Relaxed structures: P212121 GeF2(101) on P6322 BaAl2O4(0001)

1 cell of GeF2(101) on 2 of BaAl2O4(0001), with [010] along [11-20]; the film is strained by +1.8% and −1.3% in the plane and −0.2% along its normal. The learned potential PET-MAD placed the film on the substrate, for up to three pairs of terminations. DFT then relaxed up to 6 Å on each side of the interface, with the rest of the substrate held and the rest of the film rigid, and the same atoms of each slab alone.

The interface (20 Al, 10 Ba, 40 F, 20 Ge and 40 O atoms), relaxed in r2SCAN+rVV10:
130
Lattice="5.1834 0 0 0 8.9779 0 0 0 56" pbc="T T F"
O 2.599 1.495 7.603
O 0.008 5.984 7.603
Ba 5.179 -0.001 7.862
Ba 2.587 4.488 7.862
Al 2.592 1.497 9.332
Al 0 5.986 9.332
O 3.359 0.008 9.917
O 0.914 1.577 9.908
O 3.496 2.909 9.914
O 0.767 4.497 9.917
O 3.506 6.066 9.908
O 0.904 7.398 9.914
Al 5.182 2.993 10.392
Al 2.591 7.482 10.392
Ba 5.183 0.001 12.132
O 0 2.989 12.132
Ba 2.591 4.49 12.132
O 2.592 7.478 12.132
Al 0 2.993 13.873
Al 2.592 7.482 13.873
O 1.823 0 14.351
O 4.272 1.579 14.351
O 1.68 2.91 14.351
O 4.415 4.489 14.351
O 1.68 6.068 14.351
O 4.272 7.399 14.351
Al 2.592 1.496 14.828
Al 0 5.985 14.828
Ba 0 0 16.567
O 2.592 1.496 16.567
Ba 2.592 4.489 16.567
O 0 5.985 16.567
Al 2.592 1.496 18.306
Al 0 5.985 18.306
O 3.361 0 18.784
O 0.911 1.579 18.784
O 3.503 2.91 18.784
O 0.769 4.489 18.784
O 3.503 6.068 18.784
O 0.911 7.399 18.784
Al 0 2.993 19.261
Al 2.592 7.482 19.261
Ba 0 0 21
O 0 2.993 21
Ba 2.592 4.489 21
O 2.592 7.482 21
Al 0 2.993 22.74
Al 2.592 7.482 22.74
O 1.823 0 23.217
O 4.272 1.579 23.217
O 1.68 2.91 23.217
O 4.415 4.489 23.217
O 1.68 6.068 23.217
O 4.272 7.399 23.217
Al 2.579 1.498 23.709
Al 0.015 5.985 23.722
Ba 5.175 8.955 25.271
O 2.45 1.3 25.446
Ba 2.599 4.598 25.507
O 0.15 6.14 25.465
Al 2.609 1.51 27.161
Al 0.036 6.081 27.24
O 3.598 2.899 27.327
O 3.503 6.274 27.452
O 0.738 4.515 27.558
O 0.946 7.65 27.68
O 3.514 0.084 27.77
O 0.911 1.552 27.781
Al 5.124 3.096 28.12
Al 2.651 7.523 28.241
Ge 0.046 0.107 28.901
F 4.807 2.841 29.773
F 0.251 6.218 29.792
F 2.789 7.645 29.909
Ge 2.311 3.405 30.828
F 3.366 4.956 30.813
F 1.167 0.51 31.548
Ge 4.902 6.114 31.511
F 0.854 4.519 31.704
F 1.832 7.05 32.428
F 2.929 3.001 32.505
Ge 2.254 8.787 32.777
Ge 5.049 2.682 33.771
F 0.508 8.725 33.992
F 4.638 4.381 34.336
Ge 2.588 5.441 34.729
F 3.784 6.932 34.81
F 3.889 1.969 35.092
F 1.317 2.722 35.34
F 1.178 6.759 35.651
Ge 5.15 8.214 35.714
F 2.038 0.351 36.131
F 2.99 5.017 36.486
Ge 2.485 2.038 36.677
Ge 5.075 4.753 37.62
F 0.397 1.782 37.819
F 4.62 6.435 38.18
Ge 2.551 7.544 38.586
F 3.786 -0.001 38.675
F 3.898 4.071 38.951
F 1.317 4.834 39.187
F 1.178 8.871 39.499
Ge 5.15 1.348 39.562
F 2.038 2.462 39.978
F 2.99 7.128 40.333
Ge 2.485 4.15 40.525
Ge 5.075 6.865 41.467
F 0.397 3.894 41.666
F 4.62 8.547 42.027
Ge 2.551 0.678 42.434
F 3.786 2.111 42.522
F 3.898 6.183 42.799
F 1.317 6.946 43.035
F 1.153 1.987 43.335
Ge 5.139 3.447 43.408
F 2.083 4.57 43.869
F 2.969 0.215 44.16
Ge 2.514 6.271 44.354
Ge 5.102 0.011 45.456
F 4.756 1.738 45.81
F 0.329 6.01 45.776
Ge 2.482 2.791 46.457
F 3.694 4.311 46.558
F 3.76 8.463 46.789
F 1.165 0.07 47.161
F 1.101 4.017 47.344
Ge 5.067 5.457 47.453
F 2.116 6.703 47.876
F 2.976 2.236 48.069
Ge 2.531 8.411 48.319

The strained slab of P212121 GeF2(101) alone (40 F and 20 Ge atoms), relaxed in r2SCAN+rVV10:
60
Lattice="5.1834 0 0 0 8.9779 0 0 0 32" pbc="T T F"
Ge 5.15 0.479 6.785
F 0.425 6.707 7.061
F 4.72 2.18 7.239
Ge 2.541 3.456 7.653
F 3.751 4.89 7.746
F 3.794 8.817 7.947
F 1.21 0.461 8.307
F 1.162 4.603 8.554
Ge 5.133 6.118 8.67
F 2.98 2.911 9.339
F 2.18 7.169 9.287
Ge 2.539 8.9 9.636
Ge 5.117 2.66 10.713
F 0.43 8.69 10.929
F 4.685 4.36 11.228
Ge 2.579 5.472 11.677
F 3.763 6.946 11.757
F 3.916 1.979 12.008
F 1.339 2.737 12.277
F 1.2 6.774 12.588
Ge 5.172 8.229 12.651
F 2.06 0.366 13.068
F 3.011 5.032 13.422
Ge 2.507 2.053 13.614
Ge 5.097 4.768 14.556
F 0.418 1.797 14.756
F 4.642 6.451 15.116
Ge 2.573 7.559 15.523
F 3.808 0.015 15.612
F 3.92 4.086 15.888
F 1.339 4.849 16.124
F 1.2 8.886 16.435
Ge 5.172 1.363 16.498
F 2.06 2.478 16.915
F 3.011 7.144 17.27
Ge 2.507 4.165 17.461
Ge 5.097 6.88 18.404
F 0.418 3.909 18.603
F 4.642 8.563 18.963
Ge 2.573 0.693 19.37
F 3.808 2.127 19.459
F 3.92 6.198 19.735
F 1.339 6.961 19.971
F 1.175 2.002 20.271
Ge 5.161 3.462 20.345
F 2.105 4.585 20.806
F 2.99 0.231 21.097
Ge 2.535 6.287 21.29
Ge 5.124 0.026 22.393
F 4.778 1.753 22.747
F 0.351 6.025 22.713
Ge 2.503 2.807 23.393
F 3.716 4.327 23.495
F 3.782 8.479 23.726
F 1.187 0.085 24.097
F 1.123 4.032 24.281
Ge 5.089 5.472 24.39
F 2.138 6.718 24.813
F 2.998 2.251 25.005
Ge 2.553 8.426 25.255

The interface (20 Al, 10 Ba, 40 F, 20 Ge and 40 O atoms), relaxed in r2SCAN+rVV10:
130
Lattice="5.1834 0 0 0 8.9779 0 0 0 53.76" pbc="T T F"
Al 2.585 1.495 6.727
Al 5.177 5.984 6.727
O 3.333 0.004 6.945
O 0.919 1.592 6.938
O 0.742 4.493 6.945
O 3.511 6.081 6.938
O 3.5 2.888 6.958
O 0.908 7.376 6.958
Al 5.178 2.991 7.378
Al 2.587 7.48 7.378
Ba 5.179 -0.001 9.112
O 0.004 2.99 9.128
Ba 2.587 4.488 9.112
O 2.596 7.479 9.128
Al 0 2.993 10.866
Al 2.592 7.482 10.866
O 1.823 0 11.344
O 4.272 1.579 11.344
O 1.68 2.91 11.344
O 4.415 4.489 11.344
O 1.68 6.068 11.344
O 4.272 7.399 11.344
Al 2.592 1.496 11.821
Al 0 5.985 11.821
Ba 0 0 13.56
O 2.592 1.496 13.56
Ba 2.592 4.489 13.56
O 0 5.985 13.56
Al 2.592 1.496 15.3
Al 0 5.985 15.3
O 3.361 0 15.777
O 0.911 1.579 15.777
O 3.503 2.91 15.777
O 0.769 4.489 15.777
O 3.503 6.068 15.777
O 0.911 7.399 15.777
Al 0 2.993 16.255
Al 2.592 7.482 16.255
Ba 0 0 17.994
O 0 2.993 17.994
Ba 2.592 4.489 17.994
O 2.592 7.482 17.994
Al 0 2.993 19.733
Al 2.592 7.482 19.733
O 1.823 0 20.21
O 4.272 1.579 20.21
O 1.68 2.91 20.21
O 4.415 4.489 20.21
O 1.68 6.068 20.21
O 4.272 7.399 20.21
Al 2.592 1.496 20.688
Al 0 5.985 20.688
Ba 0.068 0.067 22.386
O 2.412 1.495 22.429
Ba 2.665 4.517 22.403
O 0.029 5.849 22.437
Al 2.768 1.604 24.145
O 3.896 2.944 24.178
Al 0.149 6.028 24.169
O 1.107 7.491 24.391
O 3.593 0.102 24.528
O 3.697 6.219 24.74
O 0.924 4.648 24.942
O 1.257 1.764 25.014
Al 2.725 7.65 25.051
Al 0.124 3.093 25.182
Ba 0.139 8.762 26.686
O 4.625 2.973 26.839
O 2.576 7.72 26.784
Ba 2.825 5.165 27.069
F 0.388 6.041 28.24
Ge 0.427 3.029 28.327
F 5.028 1.331 28.95
F 4.083 7.805 29.198
F 4.16 3.821 29.343
Ge 2.923 0.335 29.418
F 1.436 7.851 29.986
F 2.148 5.259 30.14
Ge 0.23 6.429 30.075
F 2.067 2.629 30.569
F 3.473 0.378 31.148
Ge 3.025 3.974 31.233
Ge 0.471 0.918 32.402
F 1.042 4.048 32.575
F 0.067 8.21 33.011
Ge 3.171 7.173 33.36
F 4.372 5.73 33.486
F 4.472 1.689 33.66
F 1.912 0.947 33.941
Ge 0.561 4.434 34.315
F 1.772 5.888 34.252
F 2.633 3.319 34.732
F 3.584 7.631 35.087
Ge 3.08 1.631 35.278
Ge 0.486 7.894 36.221
F 0.991 1.888 36.42
F 0.032 6.212 36.78
Ge 3.146 5.103 37.187
F 4.38 3.67 37.276
F 4.493 8.576 37.552
F 1.912 7.813 37.788
F 1.772 3.776 38.099
Ge 0.561 2.322 38.162
F 2.633 1.207 38.579
F 3.584 5.519 38.934
Ge 3.08 8.498 39.125
Ge 0.486 5.782 40.068
F 0.991 8.754 40.267
F 0.032 4.1 40.628
Ge 3.146 2.991 41.034
F 4.38 1.558 41.123
F 4.493 6.464 41.399
F 1.912 5.702 41.635
F 1.748 1.683 41.935
Ge 0.551 0.223 42.009
F 2.678 8.077 42.47
F 3.563 3.454 42.761
Ge 3.108 6.376 42.955
Ge 0.513 3.658 44.057
F 0.167 1.931 44.411
F 0.924 6.637 44.377
Ge 3.076 0.878 45.057
F 4.289 8.336 45.159
F 4.355 4.184 45.39
F 1.76 3.599 45.761
F 1.696 8.63 45.945
Ge 0.478 7.19 46.054
F 2.71 5.944 46.477
F 3.571 1.433 46.67
Ge 3.126 4.237 46.92
